Relaxed structures from a DFT study of C on As's site at the As core of the 90° Shockley partial in GaAs (F-43m)

They can include metastable forms and reference structures, such as a clean host or a free molecule. Learned potentials proposed many of the starting structures, and made any amorphous part.

The defect in the dipole's cell (As287CGa288, net moment 1 μB), relaxed in r2SCAN:
576
Lattice="19.6274 -19.6999 0.0151 21.968 19.6999 -0.0305 0 0 16.0337" pbc="T T T"
As 22.624 -13.536 0.005
Ga 17.996 -12.714 0.009
As 10.981 -10.255 0.02
As 17.968 -10.251 0.007
Ga 20.288 -9.433 0.006
As 20.326 -6.973 0.007
As 27.209 -6.989 -0.001
Ga 22.646 -6.152 0.004
Ga 29.513 -6.196 -0.001
Ga 8.596 -6.122 0.016
Ga 15.705 -6.14 0.001
As 8.504 -3.661 0.017
As 15.833 -3.682 -0.002
As 22.774 -3.692 0.003
Ga 3.8 -2.87 0.011
Ga 18.196 -2.866 0.003
Ga 25.099 -2.867 -0.006
As 18.532 -0.42 0.002
Ga 1.1 0.416 0.01
As 35.44 2.796 -0.015
As 21.144 2.873 -0.004
As 14.356 3.007 -0.006
Ga 23.477 3.708 -0.007
Ga 16.641 3.764 0
As 30.602 6.103 0.031
As 16.706 6.199 0.006
As 23.584 6.163 -0.002
Ga 19.003 6.998 -0.002
Ga 25.915 6.973 0.001
Ga 32.94 6.953 -0.002
As 12.133 9.428 -0.013
As 19.019 9.443 0.002
As 25.947 9.436 -0.002
Ga 14.41 10.275 0.001
Ga 21.317 10.266 -0.006
Ga 28.274 10.256 0.009
As 14.362 12.72 0.014
As 21.274 12.72 -0.012
As 28.246 12.723 -0.007
Ga 16.663 13.476 -0.001
Ga 23.576 13.541 -0.015
As 23.462 15.998 -0.026
As 3.451 -0.415 0.065
Ga 7.899 0.416 0.064
Ga 30.59 3.615 0.083
Ga 13.895 0.624 0.259
As 32.439 -0.724 0.659
Ga 11.634 0.619 1.317
As 34.716 -0.639 1.727
Ga 12.178 -6.056 1.946
As 12.24 -3.57 1.858
As 28.798 -0.484 1.94
Ga 24.336 0.424 1.931
As 10.969 2.939 1.899
Ga 8.703 7.018 1.949
As 16.977 -16.821 2.003
Ga 19.28 -15.987 2.01
As 19.169 -13.534 2.009
As 26.045 -13.502 1.99
Ga 14.469 -12.751 2.012
Ga 21.474 -12.712 2.007
As 14.467 -10.265 2.007
As 21.442 -10.257 2.006
As 28.308 -10.254 1.991
Ga 30.616 -9.494 2.002
Ga 9.817 -9.396 2.029
Ga 16.801 -9.434 2.013
Ga 23.746 -9.43 2.006
As 30.613 -7.074 2
As 16.843 -6.964 2.019
As 23.777 -6.978 2.005
As 9.828 -6.901 2.016
Ga 19.181 -6.151 2.013
Ga 26.086 -6.172 1.998
As 5.017 -3.674 2.023
As 19.313 -3.689 2.019
As 26.213 -3.717 1.983
Ga 35.093 -3.065 1.997
Ga 21.654 -2.859 2.004
Ga 28.537 -2.944 1.977
Ga 14.683 -2.813 1.983
As 21.976 -0.409 1.985
Ga 17.496 0.426 2.029
Ga 39.257 0.424 1.957
As 4.236 2.874 1.997
As 17.715 2.881 2.005
As 24.64 2.871 1.987
Ga 34.155 3.553 1.991
Ga 20.024 3.704 2.003
Ga 27.016 3.663 1.994
Ga 6.489 3.76 1.961
Ga 13.213 3.833 1.973
As 27.09 6.135 2
As 34.102 6.061 1.988
As 13.268 6.25 2.002
As 20.127 6.158 2.003
Ga 29.438 6.939 2.041
Ga 15.567 7.018 2.002
Ga 22.437 6.988 2.003
As 22.47 9.445 2.001
As 29.463 9.428 2.014
As 15.563 9.457 2.005
Ga 17.863 10.248 2.006
Ga 24.785 10.269 2.001
As 17.823 12.69 2.003
As 24.757 12.73 1.993
Ga 20.104 13.527 1.992
Ga 27.075 13.563 1.999
As 19.965 15.979 1.958
Ga 22.253 16.811 1.967
As 21.952 19.271 1.975
Ga 32.906 -6.291 2.105
As 32.829 -3.87 2.128
Ga 7.339 -2.801 2.061
As 15.197 -0.397 2.065
Ga 4.637 0.427 2.059
As 31.719 2.732 2.118
As 7.025 -0.345 2.2
Ga 31.066 0.334 2.397
As 11.757 -0.362 3.653
Ga 11.18 -2.757 3.916
As 38.069 -0.435 3.907
Ga 27.662 0.394 3.898
Ga 35.679 0.401 3.857
Ga 9.857 3.81 3.931
As 9.845 6.238 3.946
As 20.435 -16.825 4.013
Ga 22.724 -15.991 4.017
As 15.675 -13.547 4.011
As 22.616 -13.542 4.013
Ga 17.997 -12.719 4.012
Ga 24.907 -12.718 4.008
As 10.983 -10.27 4.024
As 17.973 -10.259 4.012
As 24.866 -10.274 4.009
Ga 27.162 -9.476 3.999
Ga 13.305 -9.393 4.004
Ga 20.292 -9.439 4.011
As 20.333 -6.98 4.011
As 27.164 -7.044 4.006
As 13.325 -6.901 3.984
Ga 29.478 -6.339 4.006
Ga 22.65 -6.153 4.007
Ga 15.683 -6.111 4.021
Ga 8.67 -6.012 4.026
As 29.471 -3.926 3.996
As 36.223 -3.774 4.029
As 22.785 -3.697 3.999
As 15.784 -3.641 4.032
As 8.692 -3.501 4.03
Ga 3.77 -2.884 4.012
Ga 25.11 -2.881 3.986
Ga 18.17 -2.846 4.021
As 3.441 -0.426 4.013
As 25.359 -0.426 3.971
Ga 1.118 0.42 3.988
Ga 20.876 0.424 4.021
As 28.156 2.819 4.02
As 35.413 2.847 3.987
As 14.287 2.884 3.961
As 21.155 2.874 4.004
As 7.574 2.996 3.988
Ga 16.582 3.706 4.001
Ga 23.491 3.702 3.996
Ga 37.748 3.692 3.972
As 16.674 6.16 4.007
As 23.596 6.164 4.002
Ga 32.942 6.932 4.002
Ga 12.136 7.027 4.006
Ga 18.98 6.969 4.006
Ga 25.928 6.983 4.002
As 12.127 9.45 4.011
As 19.006 9.418 4.005
As 25.968 9.454 4.001
Ga 14.437 10.206 4.038
Ga 21.303 10.254 4.003
Ga 28.3 10.293 4.011
As 21.264 12.709 3.996
As 28.303 12.78 3.999
Ga 16.684 13.478 4.02
Ga 23.565 13.531 3.993
As 23.437 15.986 3.977
Ga 18.835 16.811 3.973
As 18.519 -0.4 4.072
Ga 14.058 0.416 4.054
Ga 30.583 3.58 4.117
As 30.602 6.076 4.065
As 14.416 12.63 4.08
Ga 31.687 -3.06 4.187
Ga 8.057 0.609 4.275
As 31.172 -0.655 4.744
Ga 10.312 0.608 5.34
As 28.873 -0.628 5.755
As 34.785 -0.488 5.92
Ga 39.242 0.416 5.92
As 10.942 2.928 5.912
As 16.956 -16.827 6.012
Ga 19.266 -15.997 6.017
As 19.159 -13.541 6.02
As 26.043 -13.502 6.025
Ga 14.507 -12.707 6.016
Ga 21.466 -12.721 6.019
As 21.433 -10.265 6.018
As 28.31 -10.256 6.005
As 14.486 -10.237 6.005
Ga 30.613 -9.478 6.033
Ga 9.818 -9.404 6.028
Ga 16.818 -9.424 6.014
Ga 23.735 -9.441 6.012
As 30.605 -7.051 6.042
As 16.858 -6.962 6.01
As 23.763 -6.992 6.015
As 9.828 -6.909 6.027
Ga 26.072 -6.204 6.013
Ga 12.174 -6.058 6.007
Ga 19.194 -6.149 6.014
As 26.146 -3.757 6.012
As 4.986 -3.701 6.013
As 19.333 -3.692 6.011
As 12.228 -3.567 6.005
Ga 28.449 -3.031 5.987
Ga 35.072 -2.955 6.019
Ga 21.679 -2.865 6.011
Ga 7.299 -2.824 6.013
As 21.993 -0.416 6.018
Ga 4.47 0.423 6.045
Ga 24.319 0.431 5.998
As 4.23 2.881 6.009
As 17.692 2.881 6.013
As 24.626 2.878 6.008
Ga 13.232 3.728 5.974
Ga 20.016 3.694 6.005
Ga 26.987 3.688 6
Ga 34.234 3.677 6.033
Ga 6.496 3.761 6.018
As 34.155 6.143 6.008
As 13.255 6.173 5.995
As 20.12 6.152 6.01
As 27.081 6.151 6.013
Ga 8.707 7.009 5.968
Ga 15.554 6.973 6.02
Ga 22.433 6.979 6.005
Ga 29.429 6.952 6.045
As 15.569 9.41 6.042
As 22.464 9.438 6.007
As 29.459 9.436 6.02
Ga 17.866 10.223 6.013
Ga 24.78 10.256 6.004
As 17.836 12.665 6.011
As 24.745 12.717 5.998
Ga 20.11 13.528 6.002
Ga 27.062 13.542 5.996
As 19.994 15.986 5.987
Ga 22.275 16.82 5.987
As 21.971 19.282 5.959
Ga 32.9 -6.283 6.096
Ga 14.642 -2.783 6.057
As 6.76 -0.407 6.096
Ga 17.331 0.435 6.07
As 31.91 2.805 6.148
As 32.857 -3.852 6.167
As 14.934 -0.331 6.197
Ga 32.555 0.42 6.452
As 10.191 -0.391 7.659
Ga 10.818 -2.784 7.915
As 25.525 -0.424 7.942
Ga 27.926 0.404 7.903
Ga 35.93 0.383 7.88
Ga 9.871 3.78 7.931
As 20.428 -16.826 8.024
Ga 22.719 -15.993 8.025
As 15.679 -13.534 8.025
As 22.622 -13.537 8.023
Ga 17.999 -12.71 8.027
Ga 24.904 -12.676 8.018
As 10.982 -10.26 8.037
As 17.971 -10.248 8.024
As 24.88 -10.234 8.018
Ga 13.314 -9.42 8.014
Ga 20.292 -9.431 8.023
Ga 27.185 -9.434 8.01
As 20.331 -6.971 8.024
As 27.209 -6.989 8.021
As 13.355 -6.944 7.991
Ga 22.652 -6.15 8.022
Ga 29.517 -6.204 8.048
Ga 8.595 -6.123 8.031
Ga 15.705 -6.14 8.017
As 36.217 -3.8 8.009
As 8.501 -3.662 8.032
As 15.835 -3.682 8.013
As 22.792 -3.69 8.025
As 29.575 -3.748 8.039
Ga 3.794 -2.871 8.032
Ga 18.198 -2.865 8.016
Ga 25.124 -2.868 8.026
As 18.532 -0.418 8.018
As 38.227 -0.442 7.96
Ga 1.099 0.416 8.031
Ga 20.86 0.425 8.002
As 28.193 2.847 7.985
As 35.442 2.819 8.021
As 7.626 2.887 8
As 21.144 2.874 8.012
As 14.355 3.008 8.012
Ga 23.478 3.707 8.009
Ga 37.752 3.706 8.003
Ga 16.639 3.768 8.02
As 30.607 6.087 8.049
As 9.84 6.21 7.966
As 16.702 6.204 8.033
As 23.583 6.162 8.013
Ga 32.941 6.947 8.016
Ga 12.138 6.991 7.998
Ga 19.001 6.997 8.017
Ga 25.915 6.972 8.017
As 12.132 9.418 8.01
As 19.017 9.441 8.024
As 25.947 9.435 8.013
Ga 14.428 10.22 8.049
Ga 21.314 10.268 8.013
Ga 28.274 10.254 8.023
As 21.273 12.723 8.011
As 28.245 12.722 8.008
Ga 16.683 13.461 8.009
Ga 23.575 13.542 8.005
As 23.453 15.999 8
Ga 18.835 16.791 8
As 3.448 -0.417 8.085
Ga 7.897 0.414 8.08
Ga 30.598 3.594 8.11
As 14.397 12.654 8.094
Ga 31.884 -3.029 8.274
Ga 13.894 0.625 8.276
As 32.441 -0.636 8.746
Ga 11.634 0.619 9.335
As 34.733 -0.643 9.75
As 12.239 -3.57 9.873
As 10.969 2.939 9.918
As 16.978 -16.821 10.027
Ga 19.281 -15.986 10.03
As 19.169 -13.533 10.028
As 26.046 -13.501 10.007
Ga 14.469 -12.75 10.032
Ga 21.474 -12.711 10.026
As 14.467 -10.265 10.025
As 21.443 -10.256 10.025
As 28.31 -10.252 10.01
Ga 30.619 -9.489 10.023
Ga 9.817 -9.395 10.043
Ga 16.801 -9.434 10.03
Ga 23.747 -9.429 10.027
As 30.616 -7.068 10.04
As 16.843 -6.964 10.035
As 23.779 -6.977 10.025
As 9.828 -6.901 10.031
Ga 19.181 -6.151 10.028
Ga 26.088 -6.171 10.025
Ga 12.178 -6.056 9.961
As 5.017 -3.674 10.04
As 19.313 -3.689 10.033
As 26.219 -3.717 10.036
Ga 35.092 -3.074 10.042
Ga 21.655 -2.858 10.018
Ga 14.683 -2.813 9.997
As 28.817 -0.484 9.977
As 21.979 -0.409 10.001
Ga 17.495 0.427 10.044
Ga 24.34 0.424 9.951
Ga 39.261 0.424 9.989
As 4.236 2.874 10.014
As 17.715 2.881 10.022
As 24.641 2.872 10.003
Ga 34.151 3.555 10.034
Ga 20.024 3.705 10.02
Ga 27.016 3.663 10.016
Ga 6.489 3.761 9.978
Ga 13.213 3.833 9.993
As 27.091 6.134 10.016
As 34.102 6.062 10.012
As 13.268 6.25 10.025
As 20.127 6.158 10.021
Ga 8.704 7.02 9.966
Ga 15.568 7.018 10.04
Ga 22.437 6.988 10.018
As 22.47 9.446 10.017
As 29.463 9.428 10.027
Ga 17.863 10.25 10.029
Ga 24.785 10.269 10.016
As 17.821 12.692 10.031
As 24.756 12.731 10.011
Ga 20.102 13.527 10.017
Ga 27.075 13.563 10.015
As 19.964 15.979 10.024
Ga 22.252 16.811 10.006
As 21.954 19.271 9.999
Ga 28.544 -2.943 10.076
Ga 7.338 -2.801 10.078
As 15.197 -0.397 10.081
Ga 4.637 0.427 10.076
Ga 29.439 6.939 10.053
As 15.563 9.458 10.068
Ga 32.907 -6.278 10.154
As 7.025 -0.345 10.218
As 31.714 2.735 10.167
As 32.836 -3.857 10.343
Ga 31.067 0.337 10.527
As 11.757 -0.362 11.67
Ga 11.181 -2.757 11.932
As 38.055 -0.434 11.929
Ga 27.666 0.393 11.928
Ga 35.654 0.373 11.912
Ga 9.859 3.817 11.949
As 20.438 -16.824 12.032
Ga 22.727 -15.989 12.035
As 15.672 -13.551 12.03
As 22.619 -13.54 12.031
Ga 17.994 -12.722 12.029
Ga 24.91 -12.715 12.026
As 10.982 -10.264 12.041
As 17.971 -10.261 12.029
As 24.871 -10.271 12.028
Ga 27.168 -9.47 12.021
Ga 13.305 -9.391 12.021
Ga 20.29 -9.44 12.028
As 20.33 -6.981 12.027
As 27.167 -7.042 12.028
As 13.325 -6.899 12
Ga 22.645 -6.153 12.025
Ga 15.683 -6.11 12.037
Ga 8.671 -6.012 12.042
As 22.77 -3.698 12.019
As 15.782 -3.641 12.047
As 8.694 -3.501 12.045
Ga 3.775 -2.882 12.033
Ga 25.089 -2.879 12.016
Ga 18.167 -2.847 12.034
As 3.444 -0.424 12.033
As 25.358 -0.425 11.992
Ga 1.121 0.421 12.01
Ga 20.875 0.424 12.035
As 28.154 2.822 12.042
As 35.41 2.83 12.019
As 14.288 2.883 11.979
As 21.156 2.874 12.02
As 7.576 3 12.005
Ga 16.584 3.702 12.021
Ga 23.491 3.703 12.012
Ga 37.742 3.687 11.994
As 9.849 6.246 11.965
As 16.679 6.155 12.033
As 23.597 6.164 12.017
Ga 32.941 6.94 12.022
Ga 12.139 7.038 12.026
Ga 18.981 6.971 12.025
Ga 25.929 6.984 12.017
As 19.007 9.42 12.027
As 12.131 9.463 12.032
As 25.969 9.455 12.016
Ga 21.305 10.253 12.021
Ga 28.3 10.295 12.024
As 21.264 12.707 12.018
As 28.304 12.781 12.014
Ga 16.659 13.496 12.032
Ga 23.565 13.53 12.013
As 23.445 15.985 12.003
Ga 18.779 16.81 12.028
Ga 29.475 -6.323 12.053
As 29.567 -3.917 12.063
As 36.153 -3.764 12.113
As 18.519 -0.402 12.086
Ga 14.059 0.415 12.071
Ga 30.575 3.608 12.146
As 30.597 6.096 12.084
Ga 14.421 10.271 12.086
As 14.379 12.705 12.169
Ga 8.059 0.613 12.291
Ga 31.836 -3.198 12.591
As 31.181 -0.719 12.852
Ga 10.315 0.61 13.358
As 28.857 -0.653 13.783
As 34.709 -0.562 13.931
Ga 39.236 0.413 13.935
As 10.943 2.931 13.929
As 16.958 -16.829 14.028
Ga 19.267 -15.997 14.033
As 19.158 -13.542 14.037
As 26.056 -13.488 14.042
Ga 14.507 -12.704 14.034
Ga 21.465 -12.722 14.036
As 21.431 -10.267 14.035
As 14.486 -10.234 14.022
As 28.34 -10.223 14.022
Ga 9.818 -9.399 14.045
Ga 16.817 -9.423 14.031
Ga 23.733 -9.443 14.029
Ga 30.647 -9.413 14.05
As 16.856 -6.962 14.027
As 23.755 -6.996 14.031
As 9.828 -6.905 14.044
Ga 26.061 -6.208 14.031
Ga 12.175 -6.057 14.024
Ga 19.191 -6.15 14.03
As 26.131 -3.765 14.027
As 4.994 -3.701 14.03
As 19.322 -3.693 14.027
As 12.229 -3.566 14.022
Ga 28.437 -3.064 14.007
Ga 21.663 -2.864 14.027
Ga 7.305 -2.823 14.029
As 21.987 -0.416 14.033
Ga 24.311 0.435 14.014
As 4.238 2.888 14.026
As 17.696 2.875 14.03
As 24.623 2.881 14.025
Ga 13.234 3.731 13.99
Ga 20.017 3.693 14.022
Ga 26.983 3.693 14.018
Ga 34.232 3.688 14.05
Ga 6.503 3.772 14.035
As 13.257 6.176 14.011
As 20.123 6.151 14.027
As 27.079 6.156 14.029
As 34.156 6.152 14.025
Ga 8.721 7.035 13.985
Ga 15.552 6.983 14.037
Ga 22.436 6.978 14.021
As 22.467 9.436 14.023
As 29.457 9.446 14.037
Ga 17.864 10.238 14.03
Ga 24.783 10.255 14.021
As 17.821 12.677 14.028
As 24.749 12.715 14.014
Ga 20.098 13.525 14.018
Ga 27.064 13.542 14.012
As 19.988 15.982 14.004
Ga 22.269 16.822 14.004
As 21.967 19.283 13.976
As 30.681 -6.978 14.056
Ga 32.896 -5.872 14.13
Ga 34.721 -3.103 14.053
Ga 14.643 -2.784 14.074
As 6.764 -0.406 14.113
Ga 4.476 0.428 14.062
Ga 17.332 0.43 14.087
Ga 29.423 6.966 14.064
As 15.568 9.423 14.058
C 32.873 -3.847 14.182
As 14.935 -0.332 14.214
As 31.904 2.839 14.164
Ga 32.538 0.465 14.489
As 10.192 -0.39 15.675
Ga 32.047 -3.192 15.911
Ga 10.82 -2.784 15.933
Ga 35.897 0.341 15.86
Ga 27.913 0.403 15.901
Ga 9.873 3.785 15.946
As 20.431 -16.825 16.039
Ga 22.721 -15.992 16.042
As 15.675 -13.541 16.04
Ga 24.906 -12.674 16.033
As 24.883 -10.234 16.033
Ga 13.314 -9.418 16.031
Ga 27.189 -9.431 16.022
As 13.355 -6.942 16.008
As 36.15 -3.794 15.972
As 29.644 -3.748 16.009
As 25.511 -0.423 15.955
As 38.209 -0.443 15.967
Ga 20.858 0.425 16.019
As 28.189 2.848 15.998
As 7.628 2.89 16.017
Ga 37.743 3.697 16.013
As 9.842 6.216 15.982
Ga 12.14 6.999 16.011
Ga 18.781 16.791 15.98
